Relaxed point defects in Ca2WO5 (P21/c)

Each is one defect in a periodic cell, named by the atoms that it adds and removes. Nearby atoms may have rearranged, and its site needn't be the most stable one. Unless it was free, the lattice is the bulk crystal's, which may come from another functional.

Ca in place of one W atom (Ca33O80W15, charge +1, atomic moments summing to 0.8 μB), relaxed in HSE06:
128
Lattice="-3.811 0 -10.4533 7.4351 -10.5699 0.0016 -7.4351 -10.5699 -0.0016" pbc="T T T"
W -3.883 -10.658 -10.45
W -3.765 -21.029 -10.425
O -5.571 -11.406 -10.377
O -1.947 -9.944 -10.43
O -9.535 -9.69 -10.408
O -5.707 -5.906 -10.411
W -0.141 -15.733 -10.296
O -1.934 -15.229 -10.346
O -7.203 -8.202 -10.079
O -7.188 -13.902 -9.965
O 0.493 -14.198 -9.655
O 0.384 -8.916 -9.735
O -4.235 -14.432 -9.337
O -4.239 -9.174 -9.315
O -4.116 -3.843 -9.302
O -4.289 -19.688 -9.218
Ca -1.807 -7.942 -9.132
Ca -1.966 -2.612 -9.052
Ca -1.914 -18.397 -9.008
Ca -1.741 -13.089 -9.043
O -3.467 -6.35 -8.967
O -3.594 -16.908 -8.902
O -3.425 -11.641 -8.898
O -3.558 -1.022 -8.903
O -0.178 -5.898 -8.814
O -0.231 -11.373 -8.698
O -0.294 -16.605 -8.647
Ca -5.58 -12.765 -8.46
Ca 1.859 -12.686 -8.487
Ca -5.608 -7.465 -8.545
Ca 1.734 -7.507 -8.484
O -7.695 -11.579 -8.33
Ca -3.82 -15.416 -7.176
Ca -3.754 -10.134 -7.208
Ca -3.828 -4.861 -7.184
Ca 3.664 -10.134 -7.144
O -1.712 -14.054 -6.971
O -1.719 -8.719 -7.012
O -1.722 -3.448 -6.96
O -1.719 -19.306 -6.921
O 1.543 -14.243 -6.765
O -5.942 -8.966 -6.848
O -5.923 -14.251 -6.727
O 1.471 -8.991 -6.745
Ca -0.256 -10.501 -6.578
Ca -0.243 -5.178 -6.576
Ca -0.201 -15.759 -6.511
O 2.241 -11.765 -6.354
O -5.322 -6.474 -6.432
O 2.163 -6.495 -6.381
O -5.155 -11.769 -6.304
Ca -7.636 -10.423 -6.338
O -2.486 -16.88 -5.961
O -2.358 -11.617 -6.036
O -2.459 -6.295 -6.04
O -2.38 -1.024 -5.964
O -3.755 -8.587 -5.296
W -5.52 -7.964 -5.287
W -1.797 -7.868 -5.28
O -0.045 -7.217 -5.285
W -1.817 -18.444 -5.203
O -0.056 -17.805 -5.242
O -3.745 -13.895 -5.21
W -1.988 -13.254 -5.235
W -5.707 -13.165 -5.187
W 1.722 -13.169 -5.22
O -7.475 -12.529 -5.183
O -0.042 -12.536 -5.234
O 3.681 -8.606 -5.212
W 1.916 -7.964 -5.233
O -3.745 -3.329 -5.205
W -1.993 -2.677 -5.217
O -1.313 -14.828 -4.486
O -1.393 -9.503 -4.504
O -1.323 -4.26 -4.493
O -1.433 -20.087 -4.403
O -6.111 -9.384 -4.22
O 1.496 -14.657 -4.079
O 1.39 -9.371 -4.093
O -5.916 -14.658 -4.043
Ca -3.568 -10.626 -3.988
Ca -3.585 -15.941 -3.939
Ca 3.881 -10.642 -3.875
Ca -3.575 -5.358 -3.914
O 2.152 -12.156 -3.694
O -5.303 -6.905 -3.739
O 2.092 -6.892 -3.69
O -5.293 -12.164 -3.641
O -2.078 -7.051 -3.57
O -2.088 -17.654 -3.471
O -2.066 -12.405 -3.514
O -2.079 -1.858 -3.465
Ca 0.045 -16.303 -3.284
Ca -0.042 -11.001 -3.303
Ca 0.021 -5.704 -3.309
Ca -7.482 -11.014 -3.213
O -3.64 -9.618 -2.098
Ca 1.84 -13.641 -1.954
Ca 1.737 -8.468 -1.976
Ca -5.579 -8.442 -2.007
Ca -5.649 -13.671 -1.946
O -3.448 -15.122 -1.791
O 3.841 -9.782 -1.762
O -3.599 -4.673 -1.667
Ca -2.059 -8.101 -1.594
O -0.391 -20.071 -1.541
O -0.206 -14.818 -1.543
O -0.303 -9.549 -1.528
O -0.327 -4.197 -1.53
Ca -2.107 -18.637 -1.408
Ca -1.873 -13.29 -1.414
Ca -2.063 -2.668 -1.342
O 0.393 -12.03 -1.217
O 0.334 -6.718 -1.195
O 0.479 -17.291 -1.113
O 0.498 -1.373 -1.096
O 3.089 -6.956 -0.804
O 3.199 -12.239 -0.725
O -4.08 -7.223 -0.464
O -4.051 -12.932 -0.373
Ca -3.755 -10.557 -0.162
W 3.572 -5.372 -0.166
O -1.904 -16.52 -0.11
O 1.857 -4.665 -0.094
W -0.117 -15.911 -0.01
O 5.548 -11.225 -0.049
W 3.71 -10.582 -0.003
W -0.118 -5.326 -0.029

Ca in place of one W atom (Ca33O80W15), loosely relaxed in HSE06:
128
Lattice="-3.811 0 -10.4533 7.4351 -10.5699 0.0016 -7.4351 -10.5699 -0.0016" pbc="T T T"
W -3.766 -21.027 -10.451
O -1.934 -15.22 -10.352
O -1.936 -9.934 -10.43
O -9.539 -9.698 -10.442
O -5.71 -5.897 -10.399
W -0.128 -15.731 -10.294
O -7.203 -8.183 -10.073
O -7.193 -13.912 -9.997
O 0.493 -14.19 -9.653
O 0.389 -8.915 -9.729
O -4.261 -14.416 -9.349
O -4.248 -9.188 -9.326
O -4.139 -3.85 -9.295
O -4.286 -19.68 -9.233
Ca -1.747 -13.089 -9.052
Ca -1.809 -7.944 -9.13
Ca -1.924 -18.4 -9.031
O -3.472 -6.361 -8.954
O -3.59 -16.895 -8.897
O -3.43 -11.635 -8.904
Ca -1.762 -2.416 -8.871
O -3.549 -1.011 -8.923
O -0.172 -5.904 -8.802
O -0.235 -11.376 -8.699
O -0.314 -16.599 -8.647
Ca -5.698 -12.69 -8.462
Ca 1.874 -12.685 -8.495
Ca -5.602 -7.473 -8.542
Ca 1.74 -7.499 -8.495
O -7.621 -11.5 -8.396
Ca -3.836 -15.395 -7.181
Ca -3.764 -10.144 -7.209
Ca 3.653 -10.131 -7.16
Ca -3.81 -4.858 -7.185
O -1.722 -14.057 -6.981
O -1.721 -8.729 -7.008
O -1.743 -19.299 -6.939
O -1.722 -3.503 -6.908
O 1.545 -14.245 -6.775
O -5.934 -8.97 -6.834
O 1.47 -8.989 -6.754
O -5.937 -14.246 -6.727
Ca -0.252 -10.509 -6.584
Ca -0.231 -5.205 -6.558
Ca -0.207 -15.759 -6.514
Ca -7.658 -10.508 -6.505
O 2.228 -11.763 -6.365
O -5.316 -6.474 -6.43
O 2.148 -6.49 -6.384
O -5.149 -11.77 -6.274
O -2.493 -16.88 -5.961
O -2.358 -11.619 -6.041
O -2.448 -6.302 -6.036
O -2.417 -1.055 -5.969
O -0.055 -17.808 -5.254
O -3.752 -8.593 -5.29
W -5.521 -7.968 -5.282
W -1.803 -7.88 -5.272
O -0.048 -7.23 -5.271
W -1.809 -18.453 -5.221
O -3.751 -13.896 -5.207
W -1.991 -13.255 -5.24
W -5.712 -13.172 -5.179
W 1.722 -13.177 -5.228
O -7.49 -12.551 -5.175
O -0.046 -12.541 -5.24
O 3.675 -8.607 -5.223
W 1.915 -7.966 -5.235
O -3.757 -3.335 -5.195
W -1.995 -2.688 -5.194
O -1.316 -14.831 -4.492
O -1.39 -9.516 -4.5
O -1.453 -20.093 -4.421
O -1.357 -4.269 -4.432
O -6.095 -9.366 -4.188
O 1.479 -14.655 -4.083
O 1.395 -9.376 -4.099
O -5.92 -14.666 -4.032
Ca -3.585 -10.632 -3.956
Ca -3.586 -15.949 -3.946
Ca 3.876 -10.636 -3.881
Ca -3.568 -5.362 -3.909
O 2.153 -12.156 -3.705
O -5.302 -6.892 -3.738
O 2.089 -6.897 -3.69
O -5.315 -12.167 -3.628
O -2.083 -7.068 -3.56
O -2.084 -17.658 -3.477
O -2.066 -12.409 -3.52
O -2.09 -1.844 -3.456
Ca 0.04 -16.315 -3.28
Ca -7.488 -10.991 -3.254
Ca -0.03 -11.01 -3.303
Ca 0.016 -5.711 -3.285
O -3.63 -9.63 -2.07
Ca 1.861 -13.652 -1.959
Ca 1.738 -8.462 -1.971
Ca -5.553 -8.448 -2.004
Ca -5.678 -13.658 -1.916
O -3.453 -15.144 -1.797
O 3.844 -9.776 -1.764
O -3.603 -4.665 -1.668
O -0.404 -20.062 -1.556
O -0.199 -14.814 -1.552
Ca -2.063 -8.139 -1.589
O -0.28 -9.553 -1.542
O -0.331 -4.202 -1.521
Ca -2.106 -18.62 -1.41
Ca -1.891 -13.311 -1.429
Ca -2.039 -2.651 -1.34
O 0.46 -12.025 -1.229
O 0.33 -6.721 -1.18
O 0.479 -17.292 -1.106
O 0.433 -1.366 -1.139
O 3.094 -6.964 -0.792
O 3.215 -12.236 -0.73
O -4.071 -7.212 -0.458
O -4.057 -12.952 -0.401
W 3.573 -5.371 -0.16
O -1.902 -16.514 -0.103
O 1.855 -4.678 -0.079
W -0.109 -15.892 -0.006
O -1.722 -11.436 -0.023
O 5.545 -11.217 -0.038
W -0.061 -10.675 -0.015
Ca -3.725 -10.569 -0.009
W 3.712 -10.576 -0.005
W -0.103 -5.311 -0.008

Ca in place of one W atom (Ca33O80W15, charge -1, atomic moments summing to 0.8 μB), loosely relaxed in HSE06:
128
Lattice="-3.811 0 -10.4533 7.4351 -10.5699 0.0016 -7.4351 -10.5699 -0.0016" pbc="T T T"
W -3.693 -5.255 -10.451
W -3.71 -15.814 -10.447
O -1.903 -15.18 -10.397
O 1.728 -11.209 -10.45
W -0.12 -10.579 -10.435
Ca -7.437 -10.463 -10.42
O -1.934 -9.906 -10.383
O -5.688 -5.896 -10.378
W -7.39 -5.181 -10.309
O -7.214 -8.143 -10.042
O -7.008 -14.227 -9.8
O 0.52 -14.16 -9.671
O 0.434 -8.943 -9.714
O -4.131 -14.401 -9.285
O -4.365 -9.236 -9.349
O -4.21 -3.875 -9.292
O -4.245 -19.703 -9.219
Ca -1.96 -18.403 -9.067
Ca -1.764 -13.129 -9.059
Ca -1.696 -7.869 -9.132
Ca -1.648 -2.46 -9.003
O -3.506 -1.057 -8.955
O -3.628 -16.903 -8.9
O -3.406 -11.629 -8.899
O -3.495 -6.383 -8.948
O -0.386 -16.531 -8.665
O -0.265 -11.397 -8.689
O -0.233 -6.07 -8.728
Ca -5.678 -12.758 -8.49
Ca 1.877 -12.683 -8.5
Ca -5.58 -7.459 -8.544
Ca 1.764 -7.509 -8.494
O -7.576 -11.532 -8.417
Ca -3.845 -15.408 -7.167
Ca 3.653 -10.152 -7.171
Ca -3.788 -10.142 -7.223
Ca -3.824 -4.848 -7.191
O -1.746 -19.297 -6.957
O -1.727 -14.049 -6.963
O -1.739 -8.738 -7.008
O -1.746 -3.48 -6.939
O 1.517 -14.255 -6.77
O -5.953 -8.962 -6.826
O -5.94 -14.27 -6.725
O 1.452 -9.004 -6.738
Ca -0.279 -10.521 -6.584
Ca -0.253 -5.208 -6.587
Ca -0.241 -15.765 -6.51
Ca -7.664 -10.528 -6.533
O 2.21 -11.772 -6.375
O -5.32 -6.468 -6.427
O 2.169 -6.506 -6.366
O -5.172 -11.782 -6.301
O -2.49 -16.879 -5.969
O -2.389 -11.621 -6.028
O -2.457 -6.304 -6.041
O -2.447 -1.042 -5.961
O -3.762 -8.589 -5.286
W -5.54 -7.961 -5.278
W -1.824 -7.891 -5.28
O -0.057 -7.237 -5.282
W -1.831 -18.463 -5.23
O -0.065 -17.811 -5.249
O -3.769 -13.899 -5.194
W -2.006 -13.252 -5.227
W -5.729 -13.174 -5.197
W 1.71 -13.185 -5.231
O -7.513 -12.552 -5.203
O -0.06 -12.542 -5.236
O 3.669 -8.605 -5.223
W 1.891 -7.974 -5.226
O -3.777 -3.346 -5.208
W -2.007 -2.683 -5.219
O -1.341 -14.836 -4.482
O -1.378 -9.519 -4.509
O -1.381 -4.269 -4.454
O -1.453 -20.098 -4.438
O -6.089 -9.361 -4.174
O -5.966 -14.675 -4.06
O 1.442 -14.652 -4.074
O 1.414 -9.383 -4.069
Ca -3.62 -15.961 -3.917
Ca -3.585 -10.623 -3.925
Ca 3.857 -10.629 -3.869
Ca -3.573 -5.359 -3.91
O -5.344 -12.165 -3.653
O 2.157 -12.164 -3.715
O -5.312 -6.877 -3.745
O 2.063 -6.896 -3.685
O -2.087 -7.065 -3.566
O -2.095 -17.671 -3.485
O -2.071 -12.404 -3.518
O -2.108 -1.847 -3.475
Ca 0.002 -16.316 -3.258
Ca -7.506 -10.974 -3.267
Ca -0.02 -11.013 -3.283
Ca -0.022 -5.722 -3.293
O -3.584 -9.562 -2.072
Ca -5.729 -13.698 -1.961
Ca 1.88 -13.651 -1.962
Ca -5.533 -8.438 -2.002
Ca 1.764 -8.409 -1.92
O -3.538 -15.15 -1.79
O 3.825 -9.779 -1.753
O -3.621 -4.653 -1.674
Ca -2.01 -8.086 -1.557
O -0.413 -20.038 -1.542
O -0.323 -14.813 -1.523
O -0.261 -9.554 -1.538
O -0.354 -4.225 -1.519
Ca -2.165 -18.618 -1.38
Ca -2.09 -13.338 -1.431
Ca -1.984 -2.605 -1.332
O 0.537 -12.009 -1.222
O 0.282 -6.714 -1.183
O 0.299 -1.395 -1.195
O 0.559 -17.246 -1.099
O -4.264 -12.539 -0.73
O 3.237 -12.234 -0.742
O 3.127 -6.927 -0.733
O -4.079 -7.206 -0.471
O -1.841 -16.558 -0.085
W -3.615 -15.906 -0.052
O -1.696 -11.518 -0.056
W 0.05 -21.053 -0.011
W -0.062 -10.698 -0.019
O -5.711 -9.75 -0.028
O 1.877 -4.638 -0.01

Ca in place of one W atom (Ca33O80W15, charge -2), loosely relaxed in HSE06:
128
Lattice="-3.811 0 -10.4533 7.4351 -10.5699 0.0016 -7.4351 -10.5699 -0.0016" pbc="T T T"
W -3.837 -15.856 -10.446
O -1.905 -15.217 -10.412
O 1.714 -11.222 -10.429
W -0.122 -10.602 -10.426
O -1.93 -9.917 -10.393
O -5.699 -5.892 -10.4
O -1.94 -4.669 -10.432
W -0.025 -15.733 -10.309
O -7.212 -8.162 -10.057
O -6.908 -14.395 -9.656
O 0.507 -14.171 -9.654
O 0.428 -8.98 -9.697
O -4.052 -14.409 -9.263
O -4.284 -9.191 -9.331
O -4.224 -3.867 -9.305
O -4.273 -19.715 -9.22
Ca -1.945 -18.399 -9.079
Ca -1.798 -13.146 -9.065
Ca -8.983 -13.019 -9.133
Ca -1.749 -7.911 -9.134
O -3.479 -1.054 -8.982
O -3.621 -16.921 -8.882
O -3.417 -11.619 -8.884
O -3.508 -6.372 -8.946
O -0.355 -16.555 -8.654
O -0.283 -11.419 -8.678
O -0.27 -6.178 -8.702
Ca -5.59 -7.454 -8.559
Ca -5.65 -12.748 -8.487
Ca 1.874 -12.68 -8.506
Ca 1.747 -7.52 -8.498
O -7.532 -11.519 -8.424
Ca -3.822 -15.412 -7.165
Ca -3.781 -10.127 -7.214
Ca 3.658 -10.149 -7.184
Ca -3.805 -4.834 -7.207
O -1.737 -19.287 -6.961
O -1.727 -14.052 -6.954
O -1.727 -8.745 -6.994
O -1.75 -3.471 -6.965
O 1.496 -14.248 -6.772
O -5.927 -8.953 -6.827
O -5.958 -14.273 -6.719
O 1.469 -9.014 -6.735
Ca -7.64 -10.517 -6.558
Ca -0.266 -10.527 -6.577
Ca -0.26 -5.229 -6.619
Ca -0.232 -15.773 -6.511
O 2.218 -11.772 -6.37
O 2.166 -6.502 -6.371
O -5.325 -6.448 -6.438
O -5.139 -11.792 -6.321
O -2.49 -16.871 -5.962
O -2.378 -11.61 -6.019
O -2.45 -6.304 -6.047
O -2.449 -1.028 -5.967
O -3.762 -8.571 -5.275
W -5.571 -7.929 -5.278
W -1.855 -7.901 -5.268
O -0.052 -7.244 -5.274
W -1.888 -2.646 -5.258
W -1.864 -18.469 -5.229
O -0.068 -17.808 -5.246
O -3.743 -13.878 -5.192
W -5.614 -13.204 -5.201
W -1.9 -13.218 -5.22
W 1.823 -13.22 -5.229
O -7.493 -12.557 -5.239
O -0.036 -12.551 -5.231
O 3.668 -8.597 -5.226
W 1.855 -7.959 -5.226
O -3.76 -3.333 -5.232
O -1.337 -14.843 -4.476
O -1.372 -9.518 -4.498
O -1.368 -4.266 -4.475
O -1.457 -20.097 -4.443
O -6.103 -9.329 -4.176
O 1.441 -14.658 -4.065
O 1.412 -9.381 -4.069
O -5.921 -14.662 -4.036
Ca -3.609 -15.934 -3.9
Ca -3.593 -10.627 -3.914
Ca 3.852 -10.641 -3.883
Ca -3.541 -5.326 -3.914
O -5.291 -6.85 -3.754
O 2.139 -12.166 -3.702
O -5.411 -12.107 -3.694
O 2.094 -6.895 -3.684
O -2.066 -7.045 -3.568
O -2.093 -17.668 -3.484
O -2.083 -12.413 -3.504
O -2.12 -1.856 -3.496
Ca -7.522 -10.96 -3.282
Ca -0.018 -11.031 -3.268
Ca 0.012 -5.695 -3.296
Ca -0.012 -16.302 -3.247
O -3.582 -9.49 -2.123
Ca -5.531 -8.409 -2.012
Ca 1.852 -13.665 -1.936
Ca -5.716 -13.572 -1.916
Ca 1.77 -8.42 -1.921
O 3.824 -9.812 -1.755
O -3.529 -15.215 -1.741
O -3.591 -4.636 -1.685
O -0.433 -20.014 -1.547
O -0.383 -14.797 -1.488
O -0.27 -9.547 -1.535
Ca -2.008 -8.06 -1.549
O -0.35 -4.218 -1.523
Ca -2.205 -18.623 -1.376
Ca -2.297 -13.304 -1.356
Ca -2 -2.605 -1.348
O 0.566 -11.987 -1.196
O 0.297 -6.712 -1.195
O 0.197 -1.38 -1.225
O 0.589 -17.215 -1.107
O -4.298 -12.518 -0.759
O 3.23 -12.264 -0.73
O 3.135 -6.997 -0.707
O -4.081 -7.198 -0.467
O -1.845 -16.62 -0.057
Ca -3.693 -10.545 -0.084
O -5.737 -9.714 -0.052
W 0.041 -21.047 -0.023
O -1.689 -11.483 -0.04
W -0.056 -10.682 -0.011
W 3.721 -5.352 -0.004
W 0.04 -5.268 -0.007

Ca in place of one W atom (Ca33O80W15, charge -4), relaxed in HSE06:
128
Lattice="-3.811 0 -10.4533 7.4351 -10.5699 0.0016 -7.4351 -10.5699 -0.0016" pbc="T T T"
O -5.663 -16.608 -10.44
O -5.484 -11.457 -10.425
W -3.847 -10.663 -10.434
W -0.106 -5.358 -10.438
O -1.936 -4.67 -10.441
O 0.479 -14.138 -9.75
O 0.425 -8.949 -9.691
O -6.956 -8.585 -9.687
O -6.945 -14.396 -9.63
O -4.187 -3.864 -9.284
O -4.204 -14.471 -9.247
O -4.019 -9.181 -9.234
O 3.064 -9.196 -9.244
Ca -1.529 -18.403 -9.145
Ca -1.687 -13.143 -9.098
Ca -1.774 -7.944 -9.116
Ca -1.588 -2.514 -9.149
O -3.448 -16.947 -8.958
O -3.476 -1.06 -8.987
O -3.379 -11.668 -8.889
O -3.483 -6.355 -8.936
O -0.324 -16.477 -8.727
O -0.262 -11.381 -8.686
O -0.282 -6.194 -8.682
Ca 1.842 -12.725 -8.552
Ca -5.529 -7.554 -8.554
Ca -5.669 -12.779 -8.472
Ca 1.771 -7.509 -8.511
O -7.58 -11.646 -8.375
Ca -3.79 -15.438 -7.194
Ca -3.73 -10.166 -7.185
Ca 3.66 -10.144 -7.218
Ca -3.814 -4.853 -7.194
O -1.722 -19.285 -6.966
O -1.725 -14.038 -6.958
O -1.764 -3.494 -6.953
O -1.701 -8.734 -6.947
O 1.494 -14.248 -6.772
O -5.83 -9.015 -6.762
O -5.97 -14.31 -6.698
O 1.479 -9.005 -6.729
Ca -0.221 -15.781 -6.567
Ca -7.625 -10.512 -6.609
Ca -0.247 -10.519 -6.577
Ca -0.289 -5.256 -6.605
O 2.203 -11.77 -6.4
O -5.334 -6.46 -6.436
O 2.189 -6.506 -6.385
O -5.126 -11.829 -6.327
O -2.477 -16.865 -5.967
O -2.369 -11.604 -5.998
O -2.451 -6.311 -5.996
O -2.454 -1.031 -5.978
O -0.075 -17.818 -5.262
W -5.633 -7.911 -5.256
W -1.887 -2.641 -5.257
W -1.918 -18.493 -5.242
O -3.737 -13.89 -5.194
W -5.614 -13.228 -5.201
W -1.894 -13.216 -5.214
W 1.83 -13.207 -5.235
O -7.487 -12.56 -5.246
O -0.037 -12.539 -5.222
O -3.759 -8.578 -5.211
O 3.661 -8.6 -5.232
W -1.925 -7.927 -5.199
W 1.794 -7.932 -5.219
O -0.051 -7.24 -5.229
O -3.761 -3.329 -5.227
O -1.442 -20.104 -4.458
O -1.335 -14.843 -4.488
O -1.358 -9.538 -4.477
O -1.36 -4.258 -4.461
O 1.435 -14.633 -4.07
O 1.421 -9.369 -4.055
O -6.12 -9.311 -4.131
O -5.912 -14.679 -4.02
Ca -3.59 -15.927 -3.888
Ca 3.871 -10.62 -3.877
Ca -3.524 -5.313 -3.852
Ca -3.621 -10.626 -3.848
O -5.277 -6.829 -3.759
O -5.416 -12.123 -3.695
O 2.145 -12.133 -3.725
O 2.131 -6.89 -3.683
O -2.086 -17.67 -3.498
O -2.089 -12.424 -3.489
O -2.047 -7.074 -3.503
O -2.11 -1.836 -3.509
Ca -0.022 -16.27 -3.262
Ca -7.516 -10.973 -3.273
Ca 0.002 -5.715 -3.263
Ca -0.036 -10.994 -3.236
O -3.667 -9.492 -2.083
Ca -5.579 -8.359 -1.985
Ca -5.716 -13.585 -1.903
Ca 1.852 -13.63 -1.943
Ca 1.781 -8.413 -1.903
O 3.887 -9.757 -1.769
O -3.529 -4.376 -1.774
O -3.485 -15.231 -1.728
O -0.431 -20.041 -1.567
O -0.36 -14.762 -1.498
O -0.336 -9.509 -1.469
O -0.328 -4.214 -1.521
Ca -2.121 -18.565 -1.358
Ca -2.279 -13.305 -1.31
Ca -2.223 -8.054 -1.307
Ca -2.038 -2.625 -1.339
O 0.388 -17.239 -1.21
O 0.558 -11.943 -1.211
O 0.374 -6.704 -1.173
O 0.21 -1.388 -1.221
O -4.288 -12.555 -0.771
O 3.199 -12.19 -0.764
O -4.304 -6.744 -0.826
O 3.145 -7.001 -0.704
W 0.036 -21.046 -0.022
W 0.001 -15.854 -0.001
W 3.731 -15.782 -0.016
O 1.852 -15.101 -0.014
O 5.525 -11.234 0.001
Ca -3.718 -10.569 -0.002
W 3.718 -10.569 -0.001
O 1.911 -9.905 -0.003
O -5.763 -9.681 -0.031
O -1.875 -5.899 -0.017
W 0.001 -5.284 -0.002

Ca in place of one W atom (Ca33O80W15, charge -3, atomic moments summing to 0.8 μB), loosely relaxed in HSE06:
128
Lattice="-3.811 0 -10.4533 7.4351 -10.5699 0.0016 -7.4351 -10.5699 -0.0016" pbc="T T T"
O -5.659 -16.604 -10.452
O -1.94 -15.159 -10.451
O -5.496 -11.441 -10.452
O 1.718 -11.233 -10.445
W -3.852 -10.663 -10.444
W -0.097 -10.581 -10.444
O -1.91 -9.912 -10.434
O -5.67 -5.933 -10.447
W -0.09 -5.356 -10.441
W -7.495 -5.264 -10.426
O -1.934 -4.663 -10.449
O 0.475 -14.203 -9.708
O 0.426 -8.964 -9.684
O -6.993 -8.532 -9.73
O -6.944 -14.391 -9.626
O -4.177 -14.444 -9.26
O -4.122 -9.168 -9.261
O -4.205 -3.866 -9.3
O -4.337 -19.744 -9.234
Ca -1.746 -18.378 -9.085
Ca -1.712 -13.154 -9.096
Ca -1.763 -7.933 -9.129
Ca -1.576 -2.494 -9.137
O -3.479 -1.059 -8.979
O -3.504 -16.929 -8.924
O -3.391 -11.65 -8.893
O -3.47 -6.345 -8.932
O -0.32 -16.551 -8.683
O -0.265 -11.401 -8.683
O -0.279 -6.189 -8.686
Ca -5.669 -12.752 -8.481
Ca 1.837 -12.726 -8.539
Ca 1.764 -7.509 -8.502
Ca -5.482 -7.436 -8.514
O -7.571 -11.562 -8.416
Ca -3.804 -15.419 -7.183
Ca -3.753 -10.152 -7.197
Ca 3.652 -10.152 -7.201
Ca -3.791 -4.819 -7.194
O -1.73 -19.287 -6.963
O -1.727 -14.038 -6.957
O -1.705 -8.737 -6.968
O -1.755 -3.475 -6.957
O 1.497 -14.251 -6.767
O -5.876 -8.962 -6.806
O -5.97 -14.286 -6.707
O 1.482 -9.008 -6.73
Ca -7.636 -10.51 -6.582
Ca -0.248 -10.524 -6.581
Ca -0.278 -5.24 -6.612
Ca -0.227 -15.777 -6.548
O 2.202 -11.773 -6.392
O 2.185 -6.501 -6.38
O -5.303 -6.437 -6.42
O -5.138 -11.805 -6.326
O -2.478 -16.866 -5.969
O -2.376 -11.599 -6.003
O -2.446 -6.305 -6.017
O -2.45 -1.026 -5.968
O -0.074 -17.812 -5.253
W -5.638 -7.906 -5.26
W -1.924 -18.489 -5.232
O -3.739 -13.88 -5.197
W -5.604 -13.216 -5.203
W -1.889 -13.209 -5.217
W 1.834 -13.213 -5.23
O -7.488 -12.553 -5.239
O -0.036 -12.541 -5.225
O -3.765 -8.574 -5.242
O 3.662 -8.597 -5.226
W -1.923 -7.924 -5.235
W 1.791 -7.931 -5.221
O -0.053 -7.242 -5.247
O -3.756 -3.326 -5.225
W -1.88 -2.637 -5.249
O -1.437 -20.102 -4.454
O -1.343 -14.838 -4.481
O -1.363 -9.525 -4.483
O -1.36 -4.261 -4.471
O -6.106 -9.322 -4.151
O 1.439 -14.642 -4.066
O 1.422 -9.369 -4.059
O -5.913 -14.671 -4.029
Ca -3.597 -15.923 -3.893
Ca -3.609 -10.622 -3.876
Ca 3.868 -10.626 -3.876
Ca -3.533 -5.319 -3.877
O -5.283 -6.839 -3.752
O -5.413 -12.116 -3.694
O 2.144 -12.143 -3.716
O 2.124 -6.889 -3.684
O -2.09 -17.67 -3.492
O -2.087 -12.415 -3.493
O -2.048 -7.059 -3.532
O -2.114 -1.847 -3.496
Ca -0.022 -16.279 -3.259
Ca -7.515 -10.973 -3.266
Ca -0.027 -11.003 -3.25
Ca 0.008 -5.708 -3.283
O -3.622 -9.484 -2.092
Ca -5.557 -8.364 -1.98
Ca -5.721 -13.591 -1.916
Ca 1.855 -13.648 -1.938
Ca 1.79 -8.412 -1.909
O 3.874 -9.775 -1.758
O -3.483 -15.233 -1.729
O -3.54 -4.472 -1.738
O -0.423 -20.037 -1.558
O -0.352 -14.768 -1.499
O -0.307 -9.515 -1.496
O -0.344 -4.219 -1.526
Ca -2.131 -18.579 -1.356
Ca -2.111 -8.042 -1.447
Ca -2.26 -13.314 -1.33
Ca -2.05 -2.644 -1.332
O 0.422 -17.242 -1.182
O 0.552 -11.958 -1.205
O 0.361 -6.706 -1.186
O 0.223 -1.385 -1.211
O -4.283 -12.577 -0.784
O 3.209 -12.22 -0.745
O 3.145 -6.998 -0.7
O -4.236 -6.904 -0.693
Ca -3.745 -10.617 -0.1
W 0.04 -21.048 -0.016
W 0 -15.847 -0.001
O -5.752 -9.68 -0.021
W 0.03 -5.273 -0.011
